Relaxed structures from a DFT study of an adlayer of BH on Ni(111)

They can include metastable forms and reference structures, such as a clean host or a free molecule. Learned potentials proposed many of the starting structures, and made any amorphous part.

A slab (B18H18Ni64, net moment 29.5 μB), relaxed in rev-vdW-DF2 with the first 32 atoms held:
100
Lattice="9.8909 0 0 -4.9455 8.5658 0 0 0 22.5" pbc="T T F"
Ni 0 0 6
Ni 2.473 0 6
Ni 4.946 0 6
Ni 7.418 0 6
Ni -1.236 2.141 6
Ni 1.236 2.141 6
Ni 3.709 2.141 6
Ni 6.182 2.141 6
Ni -2.473 4.283 6
Ni 0 4.283 6
Ni 2.473 4.283 6
Ni 4.946 4.283 6
Ni -3.709 6.424 6
Ni -1.236 6.424 6
Ni 1.236 6.424 6
Ni 3.709 6.424 6
Ni 0 1.428 8.019
Ni 2.473 1.428 8.019
Ni 4.946 1.428 8.019
Ni 7.418 1.428 8.019
Ni -1.236 3.569 8.019
Ni 1.236 3.569 8.019
Ni 3.709 3.569 8.019
Ni 6.182 3.569 8.019
Ni -2.473 5.71 8.019
Ni 0 5.71 8.019
Ni 2.473 5.71 8.019
Ni 4.946 5.71 8.019
Ni -3.709 7.852 8.019
Ni -1.236 7.852 8.019
Ni 1.236 7.852 8.019
Ni 3.709 7.852 8.019
Ni 1.247 0.722 10.05
Ni 3.691 0.73 10.026
Ni 6.178 0.711 9.991
Ni 7.451 2.825 9.996
Ni 4.973 2.864 10.042
Ni -1.203 4.993 9.98
Ni 6.147 5.027 9.982
Ni -0.006 7.12 10.026
Ni 2.446 7.134 10.002
Ni 4.961 7.15 10.013
Ni 8.664 0.721 10.074
Ni 0.015 2.816 10.103
Ni 2.484 2.869 10.087
Ni 1.262 4.996 10.094
Ni 3.703 4.974 10.053
Ni -2.469 7.122 10.072
Ni 7.376 4.307 11.814
Ni 3.67 6.489 11.931
Ni 4.883 0.002 12.007
Ni 7.354 0.005 12.05
Ni 0.016 4.231 12.046
Ni 6.278 2.094 12.053
Ni 3.865 2.196 12.097
Ni -2.441 8.497 12.128
Ni -4.912 8.559 12.113
Ni 5.023 4.289 12.205
Ni -1.274 6.325 12.194
Ni 6.138 6.397 12.224
Ni 1.165 6.5 12.204
Ni 1.372 2.098 12.252
Ni 2.491 4.428 12.435
Ni -1.131 2.115 12.593
B 6.023 0.665 13.405
B -1.502 4.19 13.442
B 3.961 5.367 13.448
B -2.456 7.159 13.54
B -0.271 7.314 13.531
B 8.585 0.239 13.601
B 1.198 0.521 13.564
B 2.969 1.195 13.603
B 2.731 2.91 13.589
B 0.959 3.539 13.577
B 2.708 7.274 13.592
B 5.539 2.962 13.683
B -0.153 5.311 13.709
B 4.521 7.236 13.688
B 7.297 2.845 13.76
B 6.527 4.418 13.751
B 2.891 4.435 14.519
H -1.146 4.779 14.529
H 6.029 0.626 14.595
B 8.513 1.795 14.601
H 2.138 6.981 14.606
H 3.37 0.905 14.702
H 4.988 2.656 14.701
H 0.773 3.379 14.749
H 4.097 4.966 14.712
H 6.434 5.096 14.74
H 0.446 5.6 14.71
H -2.537 7.086 14.731
H -0.293 7.636 14.682
H 1.075 0.551 14.755
H 3.192 3.21 14.847
H 5.028 7.007 14.756
H 8.297 0.546 14.894
H 7.353 2.22 15.004
H -0.58 2.165 15.407
H 2.236 4.891 15.405

A slab (B18H18Ni64, net moment 28.2 μB), relaxed in rev-vdW-DF2 with the first 32 atoms held:
100
Lattice="9.8909 0 0 -4.9455 8.5658 0 0 0 22.5" pbc="T T F"
Ni 0 0 6
Ni 2.473 0 6
Ni 4.946 0 6
Ni 7.418 0 6
Ni -1.236 2.141 6
Ni 1.236 2.141 6
Ni 3.709 2.141 6
Ni 6.182 2.141 6
Ni -2.473 4.283 6
Ni 0 4.283 6
Ni 2.473 4.283 6
Ni 4.946 4.283 6
Ni -3.709 6.424 6
Ni -1.236 6.424 6
Ni 1.236 6.424 6
Ni 3.709 6.424 6
Ni 0 1.428 8.019
Ni 2.473 1.428 8.019
Ni 4.946 1.428 8.019
Ni 7.418 1.428 8.019
Ni -1.236 3.569 8.019
Ni 1.236 3.569 8.019
Ni 3.709 3.569 8.019
Ni 6.182 3.569 8.019
Ni -2.473 5.71 8.019
Ni 0 5.71 8.019
Ni 2.473 5.71 8.019
Ni 4.946 5.71 8.019
Ni -3.709 7.852 8.019
Ni -1.236 7.852 8.019
Ni 1.236 7.852 8.019
Ni 3.709 7.852 8.019
Ni 1.249 0.706 10.045
Ni 3.702 0.707 10.05
Ni 6.19 0.736 10.041
Ni 8.656 0.737 10.038
Ni -0.016 2.841 10.044
Ni 2.477 2.844 10.02
Ni -1.255 4.997 10.04
Ni 1.232 4.987 9.999
Ni 3.726 4.979 10.02
Ni -2.472 7.148 10.023
Ni 0.004 7.138 10.011
Ni 2.48 7.126 10.015
Ni 4.944 7.141 10.02
Ni 4.967 2.839 10.062
Ni 7.419 2.868 10.14
Ni 6.199 4.997 10.055
Ni -0.012 4.287 12.019
Ni 2.494 8.487 12.035
Ni 9.865 0.01 12.07
Ni 1.269 2.123 12.101
Ni 3.709 2.137 12.126
Ni 2.47 4.272 12.056
Ni 4.963 4.266 12.077
Ni 1.253 6.38 12.099
Ni 3.722 6.366 12.119
Ni -1.202 6.451 12.052
Ni 6.136 6.477 12.055
Ni 0.049 8.555 12.052
Ni -1.212 2.151 12.343
Ni -2.448 8.555 12.325
Ni 6.158 2.115 12.367
Ni -2.526 4.651 13.052
B 1.189 3.582 13.455
B 3.681 3.616 13.482
B -0.126 5.633 13.463
B 2.47 5.638 13.49
B 1.259 7.85 13.465
B 3.725 7.834 13.471
B 7.453 1.046 13.599
B 0.17 1.341 13.558
B 4.741 1.252 13.558
B 2.474 1.553 13.587
B -0.853 3.67 13.625
B 5.393 5.482 13.568
B -2.486 6.757 13.585
B -0.985 7.834 13.565
B -3.929 7.921 13.578
B 7.397 2.804 13.792
B 5.75 3.571 13.766
H 1.346 3.623 14.639
H -0.001 5.745 14.645
H 1.291 7.71 14.647
H 3.707 7.652 14.649
H 4.84 1.336 14.744
H 0.071 1.421 14.749
H 3.482 3.647 14.655
H 2.488 5.69 14.682
H 5.091 5.734 14.696
H 7.488 0.874 14.787
H 2.463 1.523 14.783
H -2.47 6.51 14.758
H -0.861 7.899 14.753
H -4.033 7.971 14.768
H 5.48 3.443 14.927
H -0.587 3.629 14.965
B -1.863 3.892 14.992
H 7.521 2.754 15.219
H -2.117 4.645 15.876

A slab (B18H18Ni64, net moment 29.8 μB), relaxed in rev-vdW-DF2 with the first 32 atoms held:
100
Lattice="9.8909 0 0 -4.9455 8.5658 0 0 0 22.5" pbc="T T F"
Ni 0 0 6
Ni 2.473 0 6
Ni 4.946 0 6
Ni 7.418 0 6
Ni -1.236 2.141 6
Ni 1.236 2.141 6
Ni 3.709 2.141 6
Ni 6.182 2.141 6
Ni -2.473 4.283 6
Ni 0 4.283 6
Ni 2.473 4.283 6
Ni 4.946 4.283 6
Ni -3.709 6.424 6
Ni -1.236 6.424 6
Ni 1.236 6.424 6
Ni 3.709 6.424 6
Ni 0 1.428 8.019
Ni 2.473 1.428 8.019
Ni 4.946 1.428 8.019
Ni 7.418 1.428 8.019
Ni -1.236 3.569 8.019
Ni 1.236 3.569 8.019
Ni 3.709 3.569 8.019
Ni 6.182 3.569 8.019
Ni -2.473 5.71 8.019
Ni 0 5.71 8.019
Ni 2.473 5.71 8.019
Ni 4.946 5.71 8.019
Ni -3.709 7.852 8.019
Ni -1.236 7.852 8.019
Ni 1.236 7.852 8.019
Ni 3.709 7.852 8.019
Ni 1.237 0.679 10.044
Ni 6.169 0.726 10.015
Ni 8.688 0.702 10.032
Ni 0.005 2.848 9.977
Ni 4.953 2.871 10.045
Ni 7.42 2.858 10.032
Ni -1.249 5.009 10.014
Ni 1.27 4.985 10.032
Ni 3.709 4.961 10.044
Ni 0.002 7.141 10.032
Ni 2.478 7.131 9.977
Ni -2.466 7.154 10.045
Ni 3.715 0.7 10.052
Ni 2.475 2.851 10.082
Ni 6.187 4.983 10.052
Ni 4.948 7.134 10.082
Ni 7.4 0.019 11.959
Ni 1.094 2.081 12.002
Ni -0.018 4.302 11.959
Ni 3.567 6.363 12.002
Ni 3.816 2.144 12.062
Ni -1.228 2.163 12.053
Ni 6.2 2.179 12.11
Ni -3.602 6.427 12.062
Ni 1.246 6.446 12.053
Ni -1.218 6.462 12.11
Ni -2.414 4.268 12.188
Ni 0.058 8.551 12.189
Ni 2.493 0.062 12.273
Ni 4.967 4.345 12.273
Ni 2.357 4.066 12.517
Ni 4.83 8.349 12.517
B 2.434 1.993 13.436
B -0.031 3.041 13.418
B 4.907 6.276 13.436
B 2.443 7.324 13.418
B 1.121 0.825 13.53
B 4.988 2.834 13.529
B 3.595 5.107 13.53
B -2.429 7.116 13.529
B 3.859 0.803 13.577
B 6.586 0.849 13.637
B 8.374 0.878 13.565
B -0.832 5.132 13.638
B 6.332 5.086 13.576
B 0.956 5.162 13.565
B 7.466 2.412 13.665
B 0.048 6.695 13.665
B 9.738 0.191 14.556
H 2.565 2.075 14.629
H 0.037 2.951 14.607
B 2.32 4.473 14.556
H 5.038 6.358 14.629
H 2.511 7.233 14.607
H 4.044 0.561 14.728
H 6.106 0.583 14.698
H 4.929 2.851 14.724
H 7.472 2.976 14.718
H 6.517 4.843 14.727
H -1.312 4.867 14.698
H -2.488 7.134 14.724
H 0.055 7.26 14.718
H 0.842 0.999 14.835
H 3.316 5.28 14.835
H 8.767 0.993 14.865
H 1.351 5.277 14.866
H 2.332 3.717 15.479
H 4.805 8 15.479

A slab (B20H20Ni64, net moment 29.1 μB), relaxed in rev-vdW-DF2 with the first 32 atoms held:
104
Lattice="9.8909 0 0 -4.9455 8.5658 0 0 0 22.5" pbc="T T F"
Ni 0 0 6
Ni 2.473 0 6
Ni 4.946 0 6
Ni 7.418 0 6
Ni -1.236 2.141 6
Ni 1.236 2.141 6
Ni 3.709 2.141 6
Ni 6.182 2.141 6
Ni -2.473 4.283 6
Ni 0 4.283 6
Ni 2.473 4.283 6
Ni 4.946 4.283 6
Ni -3.709 6.424 6
Ni -1.236 6.424 6
Ni 1.236 6.424 6
Ni 3.709 6.424 6
Ni 0 1.428 8.019
Ni 2.473 1.428 8.019
Ni 4.946 1.428 8.019
Ni 7.418 1.428 8.019
Ni -1.236 3.569 8.019
Ni 1.236 3.569 8.019
Ni 3.709 3.569 8.019
Ni 6.182 3.569 8.019
Ni -2.473 5.71 8.019
Ni 0 5.71 8.019
Ni 2.473 5.71 8.019
Ni 4.946 5.71 8.019
Ni -3.709 7.852 8.019
Ni -1.236 7.852 8.019
Ni 1.236 7.852 8.019
Ni 3.709 7.852 8.019
Ni 3.69 0.708 10.03
Ni 6.186 0.716 9.986
Ni 8.678 0.719 10.018
Ni 2.461 2.845 10.02
Ni 7.428 2.848 10.021
Ni 4.93 2.862 10.04
Ni 1.222 4.992 10.024
Ni 3.713 4.977 10.027
Ni 6.171 4.977 10.031
Ni -0.003 7.128 10.023
Ni 2.486 7.136 10.011
Ni 4.956 7.142 10.027
Ni 1.248 0.728 10.116
Ni 0.023 2.866 10.082
Ni -1.232 4.997 10.061
Ni -2.472 7.144 10.062
Ni 6.087 2.119 12.031
Ni 2.398 4.28 12.004
Ni 3.685 6.378 12.035
Ni 0.075 8.547 12.009
Ni 7.436 0.032 12.05
Ni -1.211 2.144 12.096
Ni 3.664 2.159 12.051
Ni 7.371 4.215 12.064
Ni 6.131 6.345 12.052
Ni 1.3 6.443 12.095
Ni -0.06 4.312 12.243
Ni -1.161 6.494 12.168
Ni 4.914 8.51 12.157
Ni -2.55 8.486 12.255
Ni 1.28 2.142 13.039
Ni 4.79 4.192 12.975
B 4.794 1.316 13.505
B 7.358 1.526 13.461
B 6.498 3.219 13.544
B 3.569 7.736 13.474
B 1.268 7.916 13.461
B 3.001 3.27 13.6
B -1.521 5.094 13.562
B 6.493 5.15 13.635
B 3.12 5.241 13.609
B 0.168 5.84 13.585
B 4.857 6.181 13.602
B -2.546 6.846 13.57
B -1.051 8.183 13.636
B -0.482 1.151 13.691
B 2.997 1.172 13.696
B -0.435 3.009 13.731
B 1.249 4.09 13.703
B 1.118 0.222 13.751
H 7.247 1.266 14.622
H 5.148 1.524 14.633
H 3.335 7.758 14.638
H 1.305 7.953 14.648
H 2.869 5.581 14.729
H 0.345 6.186 14.712
H 4.954 6.533 14.742
H -1.396 4.986 14.751
H -2.619 6.942 14.761
H -0.807 7.861 14.764
H 9.235 1.03 14.87
B 2.261 2.273 14.888
H 6.645 3.115 14.889
H -0.762 3.182 14.868
H 3.194 3.206 14.94
B 5.749 4.077 14.854
H 1.169 4.385 14.859
H -3.79 8.465 14.9
H 2.994 1.213 15.051
H 6.48 5.077 15.085
H 5.004 3.937 15.777
H 1.614 2.351 15.887

A slab (B20H20Ni64, net moment 28.9 μB), relaxed in rev-vdW-DF2 with the first 32 atoms held:
104
Lattice="9.8909 0 0 -4.9455 8.5658 0 0 0 22.5" pbc="T T F"
Ni 0 0 6
Ni 2.473 0 6
Ni 4.946 0 6
Ni 7.418 0 6
Ni -1.236 2.141 6
Ni 1.236 2.141 6
Ni 3.709 2.141 6
Ni 6.182 2.141 6
Ni -2.473 4.283 6
Ni 0 4.283 6
Ni 2.473 4.283 6
Ni 4.946 4.283 6
Ni -3.709 6.424 6
Ni -1.236 6.424 6
Ni 1.236 6.424 6
Ni 3.709 6.424 6
Ni 0 1.428 8.019
Ni 2.473 1.428 8.019
Ni 4.946 1.428 8.019
Ni 7.418 1.428 8.019
Ni -1.236 3.569 8.019
Ni 1.236 3.569 8.019
Ni 3.709 3.569 8.019
Ni 6.182 3.569 8.019
Ni -2.473 5.71 8.019
Ni 0 5.71 8.019
Ni 2.473 5.71 8.019
Ni 4.946 5.71 8.019
Ni -3.709 7.852 8.019
Ni -1.236 7.852 8.019
Ni 1.236 7.852 8.019
Ni 3.709 7.852 8.019
Ni 3.706 0.693 10.029
Ni 6.201 0.723 10.029
Ni 8.649 0.72 10.003
Ni 2.475 2.829 10.018
Ni 0.023 2.852 10.013
Ni 4.947 2.868 10.042
Ni 7.411 2.875 10.042
Ni 1.226 4.987 9.985
Ni 3.736 4.997 10.005
Ni -0.002 7.121 10.008
Ni 4.957 7.133 10.038
Ni 1.261 0.727 10.052
Ni -1.26 4.997 10.058
Ni -2.49 7.119 10.063
Ni 2.483 7.155 10.055
Ni 6.172 4.99 10.157
Ni 2.48 4.3 11.913
Ni 0.005 0.134 11.999
Ni -1.121 2.172 11.995
Ni 3.753 2.156 12.042
Ni 1.272 6.357 12.02
Ni 0.118 8.526 12.001
Ni 6.128 2.138 12.077
Ni 0.027 4.257 12.061
Ni 3.661 6.395 12.067
Ni -2.574 8.527 12.143
Ni 7.433 0.021 12.222
Ni -1.207 6.464 12.153
Ni -2.445 4.328 12.3
Ni 6.092 6.386 12.28
Ni 1.39 2.195 12.707
Ni 4.791 4.16 13.065
B 4.798 1.306 13.509
B 7.503 1.67 13.472
B 1.281 4.087 13.547
B -0.997 5.068 13.532
B 0.178 7.098 13.506
B 3.892 7.797 13.458
B -1.107 8.188 13.539
B 2.988 1.134 13.62
B -0.156 1.458 13.571
B 2.997 3.261 13.567
B 3.054 5.19 13.603
B -4.234 7.892 13.62
B -1.437 3.194 13.692
B 6.604 3.155 13.698
B 6.352 5.125 13.747
B -2.56 7.034 13.657
B 4.67 6.191 13.835
H 0.968 6.528 14.198
B 7.435 0.037 14.255
H -0.473 7.69 14.569
H 7.596 1.231 14.741
H -0.223 1.298 14.748
H 5.149 1.424 14.654
B 2.088 2.261 14.699
H 0.926 4.374 14.651
H -0.928 5.376 14.69
H 2.688 5.529 14.698
H 3.578 8.094 14.742
H -3.904 8.163 14.746
H -1.033 3.287 14.82
H -2.361 6.828 14.825
H 2.715 1.113 14.923
H 3.1 3.095 14.904
B 5.72 4.051 14.963
H 4.731 6.222 15.04
H 1.655 8.179 14.992
H 6.508 3.067 15.109
H 6.556 5.059 15.109
H 1.449 2.36 15.703
H 4.944 4.047 15.869

A slab (B20H20Ni64, net moment 28.9 μB), relaxed in rev-vdW-DF2 with the first 32 atoms held:
104
Lattice="9.8909 0 0 -4.9455 8.5658 0 0 0 22.5" pbc="T T F"
Ni 0 0 6
Ni 2.473 0 6
Ni 4.946 0 6
Ni 7.418 0 6
Ni -1.236 2.141 6
Ni 1.236 2.141 6
Ni 3.709 2.141 6
Ni 6.182 2.141 6
Ni -2.473 4.283 6
Ni 0 4.283 6
Ni 2.473 4.283 6
Ni 4.946 4.283 6
Ni -3.709 6.424 6
Ni -1.236 6.424 6
Ni 1.236 6.424 6
Ni 3.709 6.424 6
Ni 0 1.428 8.019
Ni 2.473 1.428 8.019
Ni 4.946 1.428 8.019
Ni 7.418 1.428 8.019
Ni -1.236 3.569 8.019
Ni 1.236 3.569 8.019
Ni 3.709 3.569 8.019
Ni 6.182 3.569 8.019
Ni -2.473 5.71 8.019
Ni 0 5.71 8.019
Ni 2.473 5.71 8.019
Ni 4.946 5.71 8.019
Ni -3.709 7.852 8.019
Ni -1.236 7.852 8.019
Ni 1.236 7.852 8.019
Ni 3.709 7.852 8.019
Ni 1.252 0.699 10.007
Ni 3.685 0.731 10.04
Ni 6.204 0.704 10.044
Ni 8.643 0.695 10.011
Ni -0.008 2.866 9.997
Ni 2.486 2.871 10
Ni 4.948 2.873 10.026
Ni 7.413 2.876 10.012
Ni 1.24 4.947 10
Ni 2.522 7.142 10.028
Ni 4.968 7.107 10.036
Ni -0.013 7.151 9.99
Ni -1.235 5.003 10.097
Ni 3.718 4.977 10.083
Ni -2.481 7.133 10.096
Ni 6.177 4.99 10.157
Ni 1.242 2.139 11.949
Ni 1.276 6.368 11.86
Ni 0.004 0.035 11.993
Ni 4.887 0.121 12.018
Ni 6.157 2.137 12.009
Ni 8.68 2.077 11.983
Ni 3.694 2.194 12.069
Ni 3.743 6.366 12.125
Ni -1.115 6.511 12.145
Ni -0.012 4.249 12.243
Ni -2.453 4.255 12.228
Ni 2.493 4.316 12.229
Ni 2.462 0.02 12.277
Ni -3.672 6.442 12.306
Ni 2.377 8.479 12.388
Ni 5.045 4.268 13.132
B 0.798 7.509 13.267
B 0.088 1.536 13.394
B 7.473 1.612 13.502
B 1.196 5.286 13.472
B 3.948 7.8 13.497
B 2.37 1.746 13.551
B 4.924 2.174 13.591
B 1.405 3.314 13.622
B -1.262 5.139 13.648
B -4.1 7.902 13.642
B -1.449 3.146 13.66
B 6.59 3.08 13.774
B 3.314 3.264 13.842
B 3.347 5.196 13.794
B 6.747 5.25 13.846
B -2.245 6.76 13.806
B -0.818 7.941 13.782
B 4.838 6.268 13.89
B 7.504 0.002 14.4
H 0.249 7.324 14.419
H 2.372 1.18 14.599
H 0.061 1.418 14.577
H 1.096 5.609 14.617
H 3.971 0.126 14.694
H 4.949 1.69 14.686
H 7.68 1.226 14.792
H -1.042 3.197 14.787
H 1.015 3.441 14.75
H -0.809 5.248 14.756
H -3.819 8.234 14.752
H 3.73 8.161 14.787
H 2.999 5.462 14.909
H 3.352 3.289 15.045
B 5.907 4.158 15.028
H -2.24 7.032 14.981
H 4.982 6.31 15.086
H 6.652 3.137 15.175
H 6.772 5.086 15.215
H 1.873 8.145 15.292
H 5.138 4.175 15.936

A slab (B20H20Ni64, net moment 30.1 μB), relaxed in rev-vdW-DF2 with the first 32 atoms held:
104
Lattice="9.8909 0 0 -4.9455 8.5658 0 0 0 22.5" pbc="T T F"
Ni 0 0 6
Ni 2.473 0 6
Ni 4.946 0 6
Ni 7.418 0 6
Ni -1.236 2.141 6
Ni 1.236 2.141 6
Ni 3.709 2.141 6
Ni 6.182 2.141 6
Ni -2.473 4.283 6
Ni 0 4.283 6
Ni 2.473 4.283 6
Ni 4.946 4.283 6
Ni -3.709 6.424 6
Ni -1.236 6.424 6
Ni 1.236 6.424 6
Ni 3.709 6.424 6
Ni 0 1.428 8.019
Ni 2.473 1.428 8.019
Ni 4.946 1.428 8.019
Ni 7.418 1.428 8.019
Ni -1.236 3.569 8.019
Ni 1.236 3.569 8.019
Ni 3.709 3.569 8.019
Ni 6.182 3.569 8.019
Ni -2.473 5.71 8.019
Ni 0 5.71 8.019
Ni 2.473 5.71 8.019
Ni 4.946 5.71 8.019
Ni -3.709 7.852 8.019
Ni -1.236 7.852 8.019
Ni 1.236 7.852 8.019
Ni 3.709 7.852 8.019
Ni 1.257 0.7 9.996
Ni 3.712 0.704 10.046
Ni 6.193 0.702 10.048
Ni 8.637 0.723 10.023
Ni 0 2.872 10.01
Ni 2.511 2.858 9.975
Ni 7.398 2.859 10.006
Ni 1.223 4.98 10.045
Ni 3.728 5.006 10.029
Ni -0.011 7.107 10.035
Ni 4.94 7.145 10.013
Ni 4.949 2.872 10.05
Ni -1.229 4.983 10.123
Ni 6.161 4.995 10.058
Ni -2.47 7.125 10.068
Ni 2.47 7.149 10.088
Ni 1.307 2.165 11.916
Ni -0.006 0.136 12.016
Ni -1.243 2.191 12.036
Ni 2.478 4.296 11.984
Ni 7.331 4.253 12.046
Ni 1.233 6.349 12.045
Ni 0.091 8.475 12.027
Ni 6.092 2.085 12.072
Ni 3.734 2.202 12.111
Ni 3.67 6.414 12.094
Ni 6.115 6.42 12.056
Ni -2.572 8.547 12.156
Ni 7.458 0.011 12.287
Ni -1.327 6.416 12.277
Ni -0.072 4.261 12.504
Ni 4.988 4.303 12.909
B 0.133 1.751 13.357
B 4.829 1.275 13.541
B 7.48 1.693 13.532
B 1.491 3.345 13.528
B 4.003 7.778 13.5
B 3.002 1.165 13.637
B 3.272 3.416 13.636
B 3.262 5.245 13.639
B 0.033 7.033 13.563
B -4.086 7.801 13.633
B -1.103 8.279 13.569
B 6.412 3.027 13.796
B -1.653 3.334 13.845
B 4.904 6.231 13.847
B -2.848 6.266 13.842
B -1.407 5.162 13.9
H 0.699 4.196 14.018
H 0.94 6.564 14.19
B 7.59 0.067 14.325
B 6.849 4.566 14.289
H 0.11 1.553 14.533
H -0.682 7.639 14.617
H 5.155 1.391 14.698
H 2.686 5.487 14.67
H -3.844 8.385 14.651
H 2.499 1.28 14.838
H 7.759 1.255 14.797
H -2.583 6.901 14.834
H 3.779 8.204 14.776
B 2.373 2.617 14.863
H -1.119 3.097 14.899
H -0.818 5.405 14.928
H 3.574 3.125 14.952
H 4.845 6.034 15.04
H 1.819 8.149 15.036
B 6.129 3.515 15.558
H 6.69 4.686 15.649
H 5.007 3.727 15.926
H 1.949 2.735 15.978
H 6.838 2.792 16.213
